Relaxed structures from a DFT study of Al(CH3) adsorbed on Al/Ni-terminated NiAl(110) precovered with 7.5 Cl per nm²

They can include metastable forms and reference structures, such as a clean host or a free molecule. Learned potentials proposed many of the starting structures, and made any amorphous part.

A slab (Al33CCl7H3Ni32), relaxed in rev-vdW-DF2 with the first 32 atoms held:
76
Lattice="9.9787 0 0 -3.3262 9.408 0 0 0 25" pbc="T T F"
Ni 0 0 6
Al 2.495 0 6
Ni 4.989 0 6
Al 7.484 0 6
Al -0.832 2.352 6
Ni 1.663 2.352 6
Al 4.158 2.352 6
Ni 6.652 2.352 6
Ni -1.663 4.704 6
Al 0.832 4.704 6
Ni 3.326 4.704 6
Al 5.821 4.704 6
Al -2.495 7.056 6
Ni 0 7.056 6
Al 2.495 7.056 6
Ni 4.989 7.056 6
Al 0.832 1.176 8.037
Ni 3.326 1.176 8.037
Al 5.821 1.176 8.037
Ni 8.316 1.176 8.037
Ni 0 3.528 8.037
Al 2.495 3.528 8.037
Ni 4.989 3.528 8.037
Al 7.484 3.528 8.037
Al -0.832 5.88 8.037
Ni 1.663 5.88 8.037
Al 4.158 5.88 8.037
Ni 6.653 5.88 8.037
Ni -1.663 8.232 8.037
Al 0.832 8.232 8.037
Ni 3.326 8.232 8.037
Al 5.821 8.232 8.037
Al 4.182 2.348 10.018
Al 0.85 4.691 9.995
Al 5.825 4.688 10
Al 7.481 7.039 9.997
Al 2.488 7.06 10.015
Al -0.835 9.405 10.031
Ni 4.986 0.019 10.121
Al 7.489 0.009 10.056
Al -0.816 2.339 10.057
Ni 1.682 2.367 10.116
Ni 6.687 2.37 10.112
Ni 3.362 4.717 10.081
Ni 8.318 4.665 10.093
Ni 0.004 7.028 10.091
Ni 4.964 7.051 10.1
Ni 6.65 9.384 10.133
Ni 3.359 1.173 11.926
Ni 0.018 3.567 11.948
Ni 6.631 5.83 11.877
Ni 1.681 5.871 11.891
Ni -1.72 8.18 11.895
Ni 3.326 8.157 11.924
Ni 8.301 1.228 11.997
Ni 5.047 3.553 11.986
Al 0.817 1.182 12.143
Al 2.633 3.517 12.105
Al -0.864 5.868 12.092
Al 0.827 8.206 12.142
Al 5.811 1.223 12.169
Al 5.826 8.192 12.175
Al 4.196 5.873 12.291
Al 7.509 3.526 12.351
Cl 1.297 4.393 13.825
Cl 8.879 0.147 14.04
Cl 2.179 1.185 13.992
Cl -0.833 7.242 13.986
Cl 2.294 8.964 13.977
Al 5.188 3.801 14.346
Cl 7.492 3.867 14.735
Cl 4.453 5.977 14.7
H 4.74 1.744 15.843
C 4.508 2.818 15.892
H 3.421 2.933 16.007
H 4.994 3.231 16.791

A slab (Al33CCl7H3Ni32), relaxed in rev-vdW-DF2 with the first 32 atoms held:
76
Lattice="9.9787 0 0 -3.3262 9.408 0 0 0 25" pbc="T T F"
Ni 0 0 6
Al 2.495 0 6
Ni 4.989 0 6
Al 7.484 0 6
Al -0.832 2.352 6
Ni 1.663 2.352 6
Al 4.158 2.352 6
Ni 6.652 2.352 6
Ni -1.663 4.704 6
Al 0.832 4.704 6
Ni 3.326 4.704 6
Al 5.821 4.704 6
Al -2.495 7.056 6
Ni 0 7.056 6
Al 2.495 7.056 6
Ni 4.989 7.056 6
Al 0.832 1.176 8.037
Ni 3.326 1.176 8.037
Al 5.821 1.176 8.037
Ni 8.316 1.176 8.037
Ni 0 3.528 8.037
Al 2.495 3.528 8.037
Ni 4.989 3.528 8.037
Al 7.484 3.528 8.037
Al -0.832 5.88 8.037
Ni 1.663 5.88 8.037
Al 4.158 5.88 8.037
Ni 6.653 5.88 8.037
Ni -1.663 8.232 8.037
Al 0.832 8.232 8.037
Ni 3.326 8.232 8.037
Al 5.821 8.232 8.037
Al 4.154 2.345 9.994
Al 9.138 2.359 10.014
Al 0.836 4.701 10.033
Al 5.828 4.705 9.998
Al 2.502 7.047 10.018
Al -2.486 7.061 10.015
Al 4.156 9.405 10.029
Ni 0.01 0.026 10.13
Al 2.502 0.003 10.051
Ni 1.65 2.342 10.103
Ni 6.652 2.329 10.079
Ni -1.644 4.722 10.114
Ni 3.308 4.697 10.083
Ni 4.999 7.061 10.101
Ni 1.659 9.389 10.105
Ni 0.015 7.06 10.159
Ni 8.375 1.174 11.924
Ni 0.049 3.443 11.916
Ni 4.998 3.532 11.869
Ni 6.628 5.83 11.914
Ni 1.635 5.938 11.938
Ni 3.251 8.236 11.916
Ni -1.673 8.263 11.935
Ni 3.356 1.221 11.989
Al 5.773 1.191 12.15
Al 7.444 3.531 12.143
Al 4.189 5.839 12.148
Al 5.8 8.244 12.115
Al 2.532 3.489 12.152
Al -0.814 5.854 12.186
Al 0.88 1.166 12.34
Al 0.812 8.279 12.328
Cl -2.358 6.979 13.812
Cl 4.385 7.768 13.948
Cl 7.229 1.641 13.964
Cl -0.729 4.222 13.957
Cl 2.502 5.046 13.964
Al 3.27 1.1 14.357
Cl 0.969 1.035 14.746
Cl 0.722 8.343 14.739
C 3.976 2.149 15.847
H 5.07 2.255 15.797
H 3.536 3.156 15.88
H 3.727 1.639 16.793

A slab (Al33CCl7H3Ni32), relaxed in rev-vdW-DF2 with the first 32 atoms held:
76
Lattice="9.9787 0 0 -3.3262 9.408 0 0 0 25" pbc="T T F"
Ni 0 0 6
Al 2.495 0 6
Ni 4.989 0 6
Al 7.484 0 6
Al -0.832 2.352 6
Ni 1.663 2.352 6
Al 4.158 2.352 6
Ni 6.652 2.352 6
Ni -1.663 4.704 6
Al 0.832 4.704 6
Ni 3.326 4.704 6
Al 5.821 4.704 6
Al -2.495 7.056 6
Ni 0 7.056 6
Al 2.495 7.056 6
Ni 4.989 7.056 6
Al 0.832 1.176 8.037
Ni 3.326 1.176 8.037
Al 5.821 1.176 8.037
Ni 8.316 1.176 8.037
Ni 0 3.528 8.037
Al 2.495 3.528 8.037
Ni 4.989 3.528 8.037
Al 7.484 3.528 8.037
Al -0.832 5.88 8.037
Ni 1.663 5.88 8.037
Al 4.158 5.88 8.037
Ni 6.653 5.88 8.037
Ni -1.663 8.232 8.037
Al 0.832 8.232 8.037
Ni 3.326 8.232 8.037
Al 5.821 8.232 8.037
Al 2.497 0.005 10.031
Al 4.173 2.361 9.997
Al 5.837 4.706 10
Al -2.483 7.035 10.018
Al 2.489 7.062 10.016
Al 4.176 9.395 9.995
Ni 5.017 0.006 10.091
Al -0.815 2.342 10.057
Ni 1.684 2.363 10.133
Ni 6.689 2.363 10.092
Al 0.825 4.697 10.056
Ni 3.322 4.729 10.1
Ni 8.309 4.665 10.112
Ni 4.99 7.018 10.081
Ni -0.019 7.053 10.122
Ni 6.644 9.385 10.116
Ni 8.284 1.147 11.948
Ni 3.356 1.247 11.894
Ni 5.029 3.565 11.877
Ni 1.734 5.906 11.925
Ni -1.649 8.202 11.926
Ni 3.341 8.218 11.891
Ni -0.054 3.524 11.997
Ni 6.648 5.818 11.986
Al 0.821 1.188 12.142
Al 5.821 1.212 12.092
Al 5.877 8.106 12.105
Al 0.855 8.245 12.143
Al 2.534 3.537 12.175
Al -0.879 5.874 12.17
Al 4.176 5.847 12.292
Al 7.493 3.505 12.351
Cl 4.607 9.073 13.825
Cl 4.537 0.719 13.987
Cl 1.157 3.338 14.04
Cl 0.628 6.606 13.977
Cl -2.053 9.31 13.991
Al 6.462 5.604 14.347
Cl 7.167 3.409 14.735
Cl 4.165 5.569 14.701
H -1.732 6.725 15.844
C 7.158 6.574 15.894
H 6.679 7.557 16.009
H 6.938 5.977 16.794

A slab (Al33CCl7H3Ni32), relaxed in rev-vdW-DF2 with the first 32 atoms held:
76
Lattice="9.9787 0 0 -3.3262 9.408 0 0 0 25" pbc="T T F"
Ni 0 0 6
Al 2.495 0 6
Ni 4.989 0 6
Al 7.484 0 6
Al -0.832 2.352 6
Ni 1.663 2.352 6
Al 4.158 2.352 6
Ni 6.652 2.352 6
Ni -1.663 4.704 6
Al 0.832 4.704 6
Ni 3.326 4.704 6
Al 5.821 4.704 6
Al -2.495 7.056 6
Ni 0 7.056 6
Al 2.495 7.056 6
Ni 4.989 7.056 6
Al 0.832 1.176 8.037
Ni 3.326 1.176 8.037
Al 5.821 1.176 8.037
Ni 8.316 1.176 8.037
Ni 0 3.528 8.037
Al 2.495 3.528 8.037
Ni 4.989 3.528 8.037
Al 7.484 3.528 8.037
Al -0.832 5.88 8.037
Ni 1.663 5.88 8.037
Al 4.158 5.88 8.037
Ni 6.653 5.88 8.037
Ni -1.663 8.232 8.037
Al 0.832 8.232 8.037
Ni 3.326 8.232 8.037
Al 5.821 8.232 8.037
Al 4.153 2.364 10.01
Al 9.144 2.351 10.039
Al 5.829 4.697 10.029
Al 2.491 7.036 10.032
Al -2.475 7.07 10.015
Al -0.83 9.402 9.999
Al 4.147 9.406 9.981
Ni 0.007 0.026 10.079
Ni 1.637 2.341 10.104
Ni 6.658 2.34 10.106
Ni -1.626 4.725 10.142
Al 0.844 4.695 10.065
Ni 3.336 4.697 10.12
Ni 0.011 7.046 10.131
Ni 4.995 7.07 10.096
Ni 1.636 9.386 10.081
Ni 8.31 1.089 11.905
Ni 3.302 1.177 11.904
Ni 4.962 3.514 11.949
Ni 6.704 5.9 11.875
Ni 3.321 8.236 11.872
Ni -0.057 3.517 11.978
Ni 1.625 5.929 11.978
Ni -1.626 8.281 11.971
Al 5.726 1.195 12.083
Al 7.491 3.529 12.133
Al 5.911 8.213 12.113
Al 0.859 1.119 12.226
Al 2.527 3.501 12.158
Al 4.145 5.908 12.156
Al -0.845 5.904 12.31
Al 0.824 8.246 12.276
Cl 7.103 0.349 13.787
Cl 0.335 2.464 14.046
Cl 6.176 3.501 14.017
Cl 2.489 5.049 13.988
Cl 5.453 6.775 14.012
Al -1.375 8.14 14.338
Cl -1.085 5.848 14.682
Cl 0.871 8.566 14.677
H 6.564 9.059 15.659
C -2.346 8.895 15.86
H 1.426 0.455 16.138
H -2.258 8.215 16.721

A slab (Al33CCl7H3Ni32), relaxed in rev-vdW-DF2 with the first 32 atoms held:
76
Lattice="9.9787 0 0 -3.3262 9.408 0 0 0 25" pbc="T T F"
Ni 0 0 6
Al 2.495 0 6
Ni 4.989 0 6
Al 7.484 0 6
Al -0.832 2.352 6
Ni 1.663 2.352 6
Al 4.158 2.352 6
Ni 6.652 2.352 6
Ni -1.663 4.704 6
Al 0.832 4.704 6
Ni 3.326 4.704 6
Al 5.821 4.704 6
Al -2.495 7.056 6
Ni 0 7.056 6
Al 2.495 7.056 6
Ni 4.989 7.056 6
Al 0.832 1.176 8.037
Ni 3.326 1.176 8.037
Al 5.821 1.176 8.037
Ni 8.316 1.176 8.037
Ni 0 3.528 8.037
Al 2.495 3.528 8.037
Ni 4.989 3.528 8.037
Al 7.484 3.528 8.037
Al -0.832 5.88 8.037
Ni 1.663 5.88 8.037
Al 4.158 5.88 8.037
Ni 6.653 5.88 8.037
Ni -1.663 8.232 8.037
Al 0.832 8.232 8.037
Ni 3.326 8.232 8.037
Al 5.821 8.232 8.037
Al 2.493 0.007 10.018
Al -0.827 2.348 10.02
Al 4.178 2.345 9.99
Al 0.848 4.727 10.014
Ni 3.334 4.7 10.027
Al 5.837 4.681 10.047
Al 2.524 7.065 10.029
Al 4.16 9.368 10.038
Ni 6.647 2.328 10.11
Ni 1.688 2.363 10.098
Ni -1.642 4.705 10.139
Al -2.488 7.035 10.052
Ni 5.004 7.028 10.118
Ni 0.015 7.074 10.104
Ni 1.665 9.371 10.111
Ni 6.643 9.404 10.111
Ni 8.343 1.13 11.911
Ni 3.341 1.203 11.88
Ni 0.014 3.574 11.877
Ni -1.604 8.24 11.909
Ni 4.963 3.489 11.961
Ni 6.607 5.841 11.998
Ni 1.741 5.938 11.979
Al 5.878 1.09 12.102
Al 2.475 3.607 12.112
Al 4.176 5.792 12.114
Ni 3.333 8.175 12.059
Al 0.867 1.175 12.155
Al 7.49 3.521 12.169
Al -0.746 5.875 12.197
Al 5.826 8.211 12.151
Al 0.801 8.223 12.258
Cl 4.573 2.011 13.824
Cl 7.855 2.099 13.991
Cl 1.146 2.789 13.966
Cl 7.841 5.583 14.046
Cl -2.752 8.828 13.967
Al 2.111 6.511 14.288
Cl 3.928 7.916 14.467
Cl 0.592 8.199 14.667
H 2.9 4.6 15.833
C 2.128 5.383 15.885
H 1.154 4.898 16.049
H 2.347 6.025 16.754
